Relaxed structures: Fd-3m NdPt2(111) on P63mc AlN(11-20)

2 cells of NdPt2(111) on 2 of AlN(11-20), with [10-1] along [1-100]; the film is strained by +4.9% and −1.8% in the plane and −1.1% along its normal. The learned potential PET-MAD placed the film on the substrate, for up to three pairs of terminations. DFT then relaxed up to 6 Å on each side of the interface, with the rest of the substrate held and the rest of the film rigid, and the same atoms of each slab alone.

The interface (48 Al, 48 N, 12 Nd and 24 Pt atoms), relaxed in r2SCAN+rVV10:
132
Lattice="0 5.3721 0 -9.9436 0 0 0 0 44.8" pbc="T T F"
N -6.837 0.896 6.649
N -1.865 0.896 6.649
N -9.321 4.478 6.65
N -4.349 4.478 6.65
Al -5.074 0.734 6.82
Al -0.103 0.734 6.82
Al -7.559 4.64 6.817
Al -2.587 4.64 6.817
Al -7.456 1.804 8.132
Al -2.484 1.804 8.132
Al -4.971 3.568 8.131
Al 0.001 3.568 8.131
N -9.352 1.79 8.17
N -4.381 1.79 8.17
N -6.867 3.582 8.168
N -1.895 3.582 8.168
N -6.881 0.905 9.725
Al -4.981 0.891 9.744
N -1.909 0.905 9.725
Al -0.009 0.891 9.744
N -9.366 4.468 9.725
Al -7.466 4.482 9.743
N -4.394 4.468 9.725
Al -2.494 4.482 9.743
N -9.361 1.79 11.278
Al -7.466 1.794 11.28
N -4.389 1.79 11.278
Al -2.494 1.794 11.28
N -6.876 3.582 11.277
Al -4.98 3.579 11.279
N -1.904 3.582 11.277
Al -0.009 3.579 11.279
N -6.878 0.895 12.826
Al -4.98 0.895 12.826
N -1.906 0.895 12.826
Al -0.008 0.895 12.826
N -9.364 4.477 12.826
Al -7.466 4.477 12.826
N -4.392 4.477 12.826
Al -2.494 4.477 12.826
N -9.364 1.791 14.377
Al -7.466 1.791 14.377
N -4.392 1.791 14.377
Al -2.494 1.791 14.377
N -6.878 3.581 14.377
Al -4.98 3.581 14.377
N -1.906 3.581 14.377
Al -0.008 3.581 14.377
N -6.878 0.895 15.928
Al -4.98 0.895 15.928
N -1.906 0.895 15.928
Al -0.008 0.895 15.928
N -9.364 4.477 15.928
Al -7.466 4.477 15.928
N -4.392 4.477 15.928
Al -2.494 4.477 15.928
N -9.364 1.791 17.478
Al -7.466 1.791 17.478
N -4.392 1.791 17.478
Al -2.494 1.791 17.478
N -6.878 3.581 17.478
Al -4.98 3.581 17.478
N -1.906 3.581 17.478
Al -0.008 3.581 17.478
N -6.878 0.896 19.034
Al -4.98 0.883 19.027
N -1.911 0.892 19.032
Al -0.014 0.907 19.034
N -9.366 4.49 19.026
Al -7.47 4.48 19.026
N -4.393 4.462 19.038
Al -2.493 4.47 19.035
N -9.362 1.817 20.583
Al -7.468 1.799 20.579
N -4.402 1.751 20.593
Al -2.499 1.773 20.594
Al -4.989 3.544 20.571
N -6.884 3.59 20.578
N -1.907 3.566 20.584
Al -0.013 3.603 20.57
Al -4.97 0.814 22.142
N -1.895 0.849 22.118
N -4.38 4.405 22.143
Al -7.466 4.495 22.141
N -9.355 4.553 22.116
N -6.875 0.891 22.151
Al -0.025 0.956 22.154
Al -2.506 4.435 22.157
N -6.776 3.543 23.541
Al -7.542 1.889 23.585
Al -4.95 3.328 23.566
Al -0.141 3.682 23.559
N -4.31 1.614 23.676
N -9.376 1.946 23.659
N -1.958 3.465 23.662
Al -2.442 1.622 23.757
Pt -1.66 4.992 25.367
Pt -6.49 2.921 25.602
Nd -4.789 0.475 25.729
Nd -9.793 1.984 26.008
Pt -2.443 1.135 27.534
Pt -7.41 1.055 27.633
Pt -0.007 4.987 27.697
Pt -4.972 2.522 27.786
Pt -2.519 3.823 27.76
Pt -7.494 3.727 27.881
Nd -4.977 5.148 29.238
Nd -0.008 2.388 29.349
Pt -3.272 2.309 29.865
Pt -8.332 5.2 29.886
Nd -6.68 2.446 30.43
Nd -1.741 5.074 30.366
Pt -9.132 1.092 32.069
Pt -4.168 1.092 32.065
Pt -1.68 2.428 32.063
Pt -9.14 3.778 32.065
Pt -4.16 3.778 32.069
Pt -6.652 5.114 32.063
Nd -6.66 2.436 33.76
Nd -1.689 5.122 33.76
Pt -0.067 2.435 34.303
Pt -5.039 5.121 34.303
Nd -3.426 2.439 34.77
Nd -8.398 5.125 34.77
Pt -5.923 1.107 36.544
Pt -0.955 1.084 36.547
Pt -8.382 2.434 36.539
Pt -5.926 3.771 36.547
Pt -0.951 3.793 36.544
Pt -3.41 5.12 36.539
Nd -3.373 2.446 38.029
Nd -8.345 5.132 38.029

The strained slab of Fd-3m NdPt2(111) alone (12 Nd and 24 Pt atoms), relaxed in r2SCAN+rVV10:
36
Lattice="0 5.3721 0 -9.9436 0 0 0 0 25.92" pbc="T T F"
Pt -6.557 2.403 6.783
Pt -1.905 5.097 6.764
Nd -0.505 2.427 7.195
Nd -5.028 5.099 7.154
Pt -7.524 0.99 8.929
Pt -7.724 3.648 8.948
Pt -2.703 1.046 8.985
Pt -5.162 2.467 9.017
Pt -2.637 3.746 8.992
Pt -0.194 5.147 8.951
Nd -0.148 2.403 10.556
Nd -5.163 5.099 10.562
Pt -3.515 2.411 11.132
Pt -8.473 5.094 11.095
Nd -6.864 2.405 11.651
Nd -1.889 5.094 11.65
Pt -9.325 1.065 13.306
Pt -4.362 1.065 13.302
Pt -1.874 2.402 13.299
Pt -9.334 3.751 13.302
Pt -4.354 3.751 13.306
Pt -6.846 5.088 13.299
Nd -6.854 2.409 14.997
Nd -1.882 5.095 14.997
Pt -0.261 2.408 15.54
Pt -5.233 5.094 15.54
Nd -3.62 2.413 16.007
Nd -8.592 5.099 16.007
Pt -6.117 1.081 17.781
Pt -1.148 1.058 17.784
Pt -8.576 2.407 17.776
Pt -6.12 3.744 17.784
Pt -1.145 3.767 17.781
Pt -3.604 5.093 17.776
Nd -3.566 2.419 19.266
Nd -8.538 5.106 19.266

The interface (48 Al, 48 N, 12 Nd and 24 Pt atoms), relaxed in r2SCAN+rVV10:
132
Lattice="0 5.3721 0 -9.9436 0 0 0 0 44.8" pbc="T T F"
N -6.837 0.896 7.143
N -1.865 0.896 7.143
N -9.321 4.478 7.144
N -4.349 4.478 7.144
Al -5.074 0.734 7.314
Al -0.103 0.734 7.314
Al -7.559 4.64 7.311
Al -2.587 4.64 7.311
Al -7.456 1.804 8.627
Al -2.484 1.804 8.627
Al -4.971 3.568 8.625
Al 0.001 3.568 8.625
N -9.352 1.79 8.664
N -4.381 1.79 8.664
N -6.867 3.582 8.662
N -1.895 3.582 8.662
N -6.881 0.905 10.219
Al -4.981 0.891 10.238
N -1.909 0.905 10.219
Al -0.009 0.891 10.238
N -9.366 4.468 10.219
Al -7.466 4.482 10.237
N -4.394 4.468 10.219
Al -2.494 4.482 10.237
N -9.361 1.79 11.772
Al -7.466 1.794 11.774
N -4.389 1.79 11.772
Al -2.494 1.794 11.774
N -6.876 3.582 11.771
Al -4.98 3.579 11.773
N -1.904 3.582 11.771
Al -0.009 3.579 11.773
N -6.878 0.895 13.32
Al -4.98 0.895 13.32
N -1.906 0.895 13.32
Al -0.008 0.895 13.32
N -9.364 4.477 13.32
Al -7.466 4.477 13.32
N -4.392 4.477 13.32
Al -2.494 4.477 13.32
N -9.364 1.791 14.871
Al -7.466 1.791 14.871
N -4.392 1.791 14.871
Al -2.494 1.791 14.871
N -6.878 3.581 14.871
Al -4.98 3.581 14.871
N -1.906 3.581 14.871
Al -0.008 3.581 14.871
N -6.878 0.895 16.422
Al -4.98 0.895 16.422
N -1.906 0.895 16.422
Al -0.008 0.895 16.422
N -9.364 4.477 16.422
Al -7.466 4.477 16.422
N -4.392 4.477 16.422
Al -2.494 4.477 16.422
N -9.364 1.791 17.973
Al -7.466 1.791 17.973
N -4.392 1.791 17.973
Al -2.494 1.791 17.973
N -6.878 3.581 17.973
Al -4.98 3.581 17.973
N -1.906 3.581 17.973
Al -0.008 3.581 17.973
N -6.875 0.9 19.53
Al -4.98 0.887 19.522
N -1.907 0.899 19.528
Al -0.007 0.907 19.527
N -9.369 4.486 19.527
Al -7.474 4.483 19.523
N -4.383 4.471 19.514
Al -2.483 4.476 19.534
Al -4.983 3.56 21.038
N -9.358 1.816 21.056
Al -7.468 1.803 21.089
N -4.398 1.768 21.084
Al -2.494 1.795 21.078
N -6.88 3.597 21.071
N -1.896 3.586 21.092
Al 0 3.603 21.101
Al -5.001 0.823 22.628
N -1.889 0.903 22.633
Al -9.938 0.962 22.633
N -4.343 4.443 22.576
N -9.365 4.543 22.648
Al -7.478 4.504 22.633
N -6.886 0.908 22.663
Al -2.453 4.485 22.667
Al -4.942 3.382 23.952
N -4.374 1.686 24.131
N -9.389 1.936 24.087
Al -2.547 1.85 24.099
N -6.754 3.586 24.089
Al -7.534 1.884 24.218
N -1.921 3.612 24.246
Al -9.933 3.725 24.263
Nd -6.441 4.863 26.005
Pt -3.721 1.453 26.345
Nd -0.303 1.457 26.259
Nd -2.561 4.157 26.58
Pt -9.2 4.259 26.686
Nd -7.184 1.921 27.546
Pt -2.359 1.63 28.689
Pt -4.768 3.09 28.702
Pt -4.841 0.399 28.797
Pt -7.343 4.462 28.887
Pt -9.821 0.295 28.982
Pt -9.79 2.973 28.968
Nd -2.407 4.336 30.298
Nd -7.376 1.678 30.637
Pt -5.683 4.351 31.014
Pt -0.92 1.664 31.053
Nd -4.147 1.664 31.544
Nd -9.119 4.35 31.544
Pt -6.591 0.322 33.224
Pt -1.627 0.322 33.22
Pt -9.083 1.658 33.217
Pt -6.599 3.008 33.22
Pt -1.619 3.008 33.224
Pt -4.111 4.344 33.217
Nd -4.16 1.665 34.932
Nd -9.131 4.351 34.932
Pt -7.464 1.662 35.404
Pt -2.492 4.348 35.404
Nd -0.926 1.669 36.553
Nd -5.898 4.355 36.553
Pt -8.391 0.312 37.557
Pt -3.418 0.342 37.553
Pt -5.831 1.669 37.587
Pt -8.39 3.028 37.553
Pt -3.42 2.998 37.557
Pt -0.859 4.355 37.587

The strained slab of Fd-3m NdPt2(111) alone (12 Nd and 24 Pt atoms), relaxed in r2SCAN+rVV10:
36
Lattice="0 5.3721 0 -9.9436 0 0 0 0 25.6" pbc="T T F"
Nd -0.79 1.806 7.154
Nd -5.641 4.491 7.21
Pt -9.159 4.486 7.637
Pt -4.01 1.8 7.657
Nd -7.555 1.81 8.354
Nd -2.47 4.488 8.39
Pt -4.987 0.461 9.852
Pt -0.009 0.467 9.88
Pt -2.482 1.806 9.944
Pt -4.995 3.14 9.851
Pt -0.016 3.153 9.889
Pt -7.451 4.49 9.857
Nd -7.433 1.802 11.624
Nd -2.483 4.491 11.646
Pt -0.823 1.802 12.112
Pt -5.814 4.489 12.094
Nd -4.208 1.803 12.611
Nd -9.18 4.489 12.611
Pt -6.651 0.461 14.29
Pt -1.687 0.46 14.287
Pt -9.143 1.797 14.284
Pt -6.659 3.146 14.287
Pt -1.679 3.147 14.29
Pt -4.171 4.483 14.284
Nd -4.22 1.804 15.998
Nd -9.192 4.49 15.998
Pt -7.524 1.801 16.471
Pt -2.552 4.487 16.471
Nd -0.987 1.808 17.62
Nd -5.959 4.494 17.62
Pt -8.452 0.45 18.623
Pt -3.479 0.48 18.619
Pt -3.48 3.136 18.623
Pt -8.45 3.166 18.619
Pt -5.891 1.808 18.653
Pt -0.919 4.494 18.653

The interface (48 Al, 48 N, 12 Nd and 24 Pt atoms), relaxed in r2SCAN+rVV10:
132
Lattice="0 5.3721 0 -9.9436 0 0 0 0 44.8" pbc="T T F"
N -6.837 0.896 6.632
N -1.865 0.896 6.632
N -9.321 4.478 6.633
N -4.349 4.478 6.633
Al -5.074 0.734 6.803
Al -0.103 0.734 6.803
Al -7.559 4.64 6.8
Al -2.587 4.64 6.8
Al -7.456 1.804 8.115
Al -2.484 1.804 8.115
Al -4.971 3.568 8.114
Al 0.001 3.568 8.114
N -9.352 1.79 8.152
N -4.381 1.79 8.152
N -6.867 3.582 8.151
N -1.895 3.582 8.151
N -6.881 0.905 9.708
Al -4.981 0.891 9.727
N -1.909 0.905 9.708
Al -0.009 0.891 9.727
N -9.366 4.468 9.707
Al -7.466 4.482 9.726
N -4.394 4.468 9.707
Al -2.494 4.482 9.726
N -9.361 1.79 11.26
Al -7.466 1.794 11.262
N -4.389 1.79 11.26
Al -2.494 1.794 11.262
N -6.876 3.582 11.26
Al -4.98 3.579 11.262
N -1.904 3.582 11.26
Al -0.009 3.579 11.262
N -6.878 0.895 12.809
Al -4.98 0.895 12.809
N -1.906 0.895 12.809
Al -0.008 0.895 12.809
N -9.364 4.477 12.809
Al -7.466 4.477 12.809
N -4.392 4.477 12.809
Al -2.494 4.477 12.809
N -9.364 1.791 14.36
Al -7.466 1.791 14.36
N -4.392 1.791 14.36
Al -2.494 1.791 14.36
N -6.878 3.581 14.36
Al -4.98 3.581 14.36
N -1.906 3.581 14.36
Al -0.008 3.581 14.36
N -6.878 0.895 15.91
Al -4.98 0.895 15.91
N -1.906 0.895 15.91
Al -0.008 0.895 15.91
N -9.364 4.477 15.91
Al -7.466 4.477 15.91
N -4.392 4.477 15.91
Al -2.494 4.477 15.91
N -9.364 1.791 17.461
Al -7.466 1.791 17.461
N -4.392 1.791 17.461
Al -2.494 1.791 17.461
N -6.878 3.581 17.461
Al -4.98 3.581 17.461
N -1.906 3.581 17.461
Al -0.008 3.581 17.461
N -6.881 0.897 19.03
Al -4.983 0.91 19.016
N -1.91 0.904 19.035
Al -0.013 0.884 18.998
N -9.359 4.47 19
Al -7.458 4.474 19.022
N -4.39 4.494 18.997
Al -2.496 4.481 19.022
Al -0.017 3.537 20.499
Al -4.979 3.607 20.529
N -9.365 1.751 20.553
Al -7.454 1.774 20.618
N -4.402 1.819 20.561
Al -2.504 1.796 20.617
N -6.874 3.578 20.57
N -1.907 3.592 20.578
Al -0.031 0.782 22.053
Al -4.992 0.958 22.138
N -9.345 4.391 22.078
N -4.363 4.566 22.068
N -6.883 0.867 22.197
N -1.91 0.913 22.197
Al -7.459 4.445 22.171
Al -2.47 4.494 22.193
Al -0.102 3.212 23.296
Al -5.115 3.595 23.387
N -9.364 1.596 23.59
N -4.353 1.95 23.585
N -6.882 3.492 23.65
N -1.79 3.594 23.669
Al -7.536 1.759 23.833
Al -2.501 1.87 23.868
Nd -0.085 0.104 25.36
Nd -5.012 1.985 25.8
Pt -2.361 1.227 26.597
Pt -7.558 0.956 26.697
Pt -2.494 3.93 27.033
Pt -0.013 2.591 27.077
Pt -7.514 3.632 27.064
Pt -5.036 4.858 27.112
Nd -0.153 5.162 28.682
Nd -5.199 2.399 28.864
Pt -1.917 2.302 29.1
Pt -6.887 5.23 29.128
Nd -3.382 5.073 29.646
Nd -8.441 2.471 29.686
Pt -5.993 1.087 31.359
Pt -1.014 1.086 31.355
Pt -3.501 2.423 31.353
Pt -5.985 3.772 31.355
Pt -1.022 3.772 31.359
Pt -8.473 5.109 31.353
Nd -8.464 2.431 33.033
Nd -3.492 5.117 33.033
Pt -5.117 2.429 33.573
Pt -0.146 5.115 33.573
Nd -1.756 2.433 34.171
Nd -6.728 5.119 34.171
Pt -9.217 1.097 35.782
Pt -4.237 1.093 35.781
Pt -6.724 2.426 35.772
Pt -9.209 3.779 35.781
Pt -4.245 3.783 35.782
Pt -1.752 5.112 35.772
Nd -1.868 2.454 37.674
Nd -6.84 5.14 37.674
Pt -8.271 2.449 37.982
Pt -3.3 5.135 37.982

The strained slab of Fd-3m NdPt2(111) alone (12 Nd and 24 Pt atoms), relaxed in r2SCAN+rVV10:
36
Lattice="0 5.3721 0 -9.9436 0 0 0 0 25.92" pbc="T T F"
Nd -5.162 2.518 6.832
Nd -0.184 5.217 6.822
Pt -2.758 1.23 8.238
Pt -7.805 1.032 8.251
Pt -0.16 2.554 8.256
Pt -7.535 3.685 8.28
Pt -2.633 3.948 8.27
Pt -5.125 5.211 8.271
Nd -5.155 2.481 10.022
Nd -0.196 5.193 10.013
Pt -1.813 2.496 10.428
Pt -6.79 5.181 10.431
Nd -8.404 2.494 10.972
Nd -3.426 5.175 10.962
Pt -0.962 1.151 12.647
Pt -3.45 2.488 12.644
Pt -5.934 3.837 12.647
Pt -8.422 5.174 12.644
Pt -5.942 1.151 12.651
Pt -0.97 3.837 12.651
Nd -8.413 2.496 14.325
Nd -3.441 5.182 14.325
Pt -5.066 2.494 14.864
Pt -0.094 5.18 14.864
Nd -1.705 2.498 15.462
Nd -6.677 5.184 15.462
Pt -9.165 1.162 17.073
Pt -4.186 1.158 17.072
Pt -6.672 2.491 17.064
Pt -9.157 3.844 17.072
Pt -4.194 3.848 17.073
Pt -1.7 5.177 17.064
Nd -1.817 2.519 18.965
Nd -6.789 5.205 18.965
Pt -8.22 2.514 19.273
Pt -3.248 5.2 19.273
